Relaxed structures: monolayer GaTe on Ru(10-10)

The learned potential PET-MAD placed the sheet on the contact. DFT then relaxed the sheet and the contact's outer planes.

The sheet on a slab of the contact (Ga8Ru40Te8), relaxed in r2SCAN+rVV10:
56
Lattice="4.0638 0 0 0 14.0776 0 0 0 29.0346" pbc="T T F"
Ru 2.032 0 7.08
Ru 2.032 2.815 7.08
Ru 2.032 5.631 7.08
Ru 2.032 8.446 7.08
Ru 2.032 11.262 7.08
Ru 0 1.408 7.807
Ru 0 4.223 7.807
Ru 0 7.039 7.807
Ru 0 9.854 7.807
Ru 0 12.67 7.807
Ru 2.032 1.408 9.356
Ru 2.032 4.223 9.356
Ru 2.032 7.039 9.356
Ru 2.032 9.854 9.356
Ru 2.032 12.67 9.356
Ru 0 0 10.132
Ru 0 2.815 10.132
Ru 0 5.631 10.132
Ru 0 8.446 10.132
Ru 0 11.262 10.132
Ru 2.032 0 11.71
Ru 2.032 2.815 11.71
Ru 2.032 5.631 11.71
Ru 2.032 8.446 11.71
Ru 2.032 11.262 11.71
Ru 0 1.408 12.467
Ru 0 4.223 12.467
Ru 0 7.039 12.467
Ru 0 9.854 12.467
Ru 0 12.67 12.467
Ru 2.032 1.456 13.94
Ru 2.036 4.116 14.015
Ru 2.028 7.104 14.007
Ru 2.03 9.847 14.022
Ru 2.037 12.676 13.994
Ru 0 5.628 14.691
Ru 4.056 8.428 14.786
Ru 0.016 0.011 14.886
Ru 4.061 11.277 14.919
Ru 4.058 2.805 15.05
Te 2.032 5.387 16.309
Te 2.125 1.092 16.471
Te 2.023 10.966 16.576
Ga 4.063 12.925 17.063
Te 4.06 7.983 17.37
Ga 0.385 3.395 17.489
Ga 2.023 9.145 18.561
Ga 3.723 5.566 18.653
Ga 3.839 13.031 19.553
Ga 1.597 2.822 19.68
Te 3.625 1.371 20.71
Ga 1.782 9.55 20.907
Ga 3.547 6.116 21.017
Te 1.8 12.186 21.137
Te 1.533 4.613 21.877
Te 3.804 8.501 22.273

The sheet on a slab of the contact (Ga8Ru50Te8), relaxed in r2SCAN+rVV10:
66
Lattice="4.0638 0 0 0 14.0776 0 0 0 31.3812" pbc="T T F"
Ru 2.032 1.408 7.066
Ru 2.032 4.223 7.066
Ru 2.032 7.039 7.066
Ru 2.032 9.854 7.066
Ru 2.032 12.67 7.066
Ru 0 0 7.796
Ru 0 2.815 7.796
Ru 0 5.631 7.796
Ru 0 8.446 7.796
Ru 0 11.262 7.796
Ru 2.032 0 9.34
Ru 2.032 2.815 9.34
Ru 2.032 5.631 9.34
Ru 2.032 8.446 9.34
Ru 2.032 11.262 9.34
Ru 0 1.408 10.099
Ru 0 4.223 10.099
Ru 0 7.039 10.099
Ru 0 9.854 10.099
Ru 0 12.67 10.099
Ru 2.032 1.408 11.684
Ru 2.032 4.223 11.684
Ru 2.032 7.039 11.684
Ru 2.032 9.854 11.684
Ru 2.032 12.67 11.684
Ru 0 0 12.463
Ru 0 2.815 12.463
Ru 0 5.631 12.463
Ru 0 8.446 12.463
Ru 0 11.262 12.463
Ru 2.032 0 14.045
Ru 2.032 2.815 14.045
Ru 2.032 5.631 14.045
Ru 2.032 8.446 14.045
Ru 2.032 11.262 14.045
Ru 0 1.408 14.79
Ru 0 4.223 14.79
Ru 0 7.039 14.79
Ru 0 9.854 14.79
Ru 0 12.67 14.79
Ru 2.033 1.46 16.265
Ru 2.035 4.119 16.314
Ru 2.029 7.101 16.314
Ru 2.029 9.843 16.327
Ru 2.037 12.673 16.308
Ru 0.001 5.633 17.026
Ru 4.057 8.419 17.118
Ru 0.018 0.009 17.215
Ru 4.06 11.265 17.236
Ru 4.056 2.809 17.375
Te 2.034 5.302 18.647
Te 2.114 1.055 18.798
Te 2.023 10.964 18.907
Ga 4.059 12.909 19.397
Te 4.061 7.945 19.694
Ga 0.391 3.338 19.846
Ga 2.024 9.126 20.872
Ga 3.747 5.534 20.978
Ga 3.835 13.004 21.889
Ga 1.592 2.774 22.038
Te 3.622 1.331 23.073
Ga 1.784 9.515 23.221
Ga 3.547 6.079 23.343
Te 1.797 12.148 23.466
Te 1.534 4.583 24.213
Te 3.807 8.467 24.589
